Computed properties of Ti4CoAu (P4/mmm)

This crystal was built from Ti4CoAg (P4/mmm; itself a constructed crystal) by replacing Ag by Au.

The geometry is from PBEsol (VASP, 500 eV cutoff) under symmetry constraints. Values from the machine-learned potential MACE-MPA-0 and r2SCAN (VASP) follow a separate relaxation.

Computing times, on virtual CPUs of a shared Intel Xeon server
Method | k-points | One run
PBEsol (VASP) | 12×12×4 | not given
r2SCAN (VASP) | 12×12×4 | not given
MACE-MPA-0 | n/a | under 1 s on 1 CPU
PBEsol+DMFT (w2dynamics) | 16×16×4 | 12 min on 8 CPUs
One run is the wall time to compute the 6-atom cell from scratch, at fixed geometry with those k-points, plus any analysis of its bands, orbitals and charges, which differs between methods. DMFT's k-points and times are for primitive cells, which can have fewer atoms, and one run covers its bands and all the iterations of its loop.

The anisotropy is the energy with the spins across an axis, as a mean over such directions, less that with them along it. Here that axis is the crystal's main axis of symmetry. It is the spin-orbit part alone, with no dipolar or shape energy, for a perfectly ordered crystal at 0 K, from the magnetic force theorem on a finer k-mesh than the one listed (in the first method, 22×22×6). In tests on 17 metals, PBEsol gave the measured sign for 16, but came within a factor of two for only 10. Bulk Ti4CoAu was computed with parallel spins. At its relaxed geometry under PBEsol, the lower of two antiparallel starts ends within 15 meV per magnetic atom, so the true order is left open.

{"space_group": "P4/mmm (No. 123)", "abc_angstrom": [2.953, 2.953, 10.419], "angles": [90, 90, 90], "sites": [["Ti", "2g", 0, 0, 0.3166], ["Ti", "2h", 0.5, 0.5, 0.1414], ["Co", "1a", 0, 0, 0], ["Au", "1d", 0.5, 0.5, 0.5]]}

At 0 K, MACE-MPA-0 finds no imaginary vibration in a supercell of 24 atoms.

Method | Formation energy (eV/atom) | Spin moment per atom (μB) | Volume per atom (Å³) | Magnetocrystalline anisotropy (positive for an easy axis), in meV/atom
PBEsol | −0.345 | 0.05 | 15.14 | −0.001
MACE-MPA-0 | −0.330 | n/a | 15.74 | n/a
r2SCAN | −0.337 | 0.08 | 15.69 | n/a

It has no band gap in PBEsol, and the states at the Fermi level are mainly Ti d and Co d. Dynamical mean-field theory (PBEsol+DMFT in w2dynamics; U = 7.3 eV and J = 0.88 eV on Co d; U = 3.7 eV and J = 0.57 eV on Ti d) describes the paramagnet at 600 K. Such results depend on U and J. The paramagnet is a Fermi liquid. It has a mass enhancement of 1.3 and no large unscreened d moment.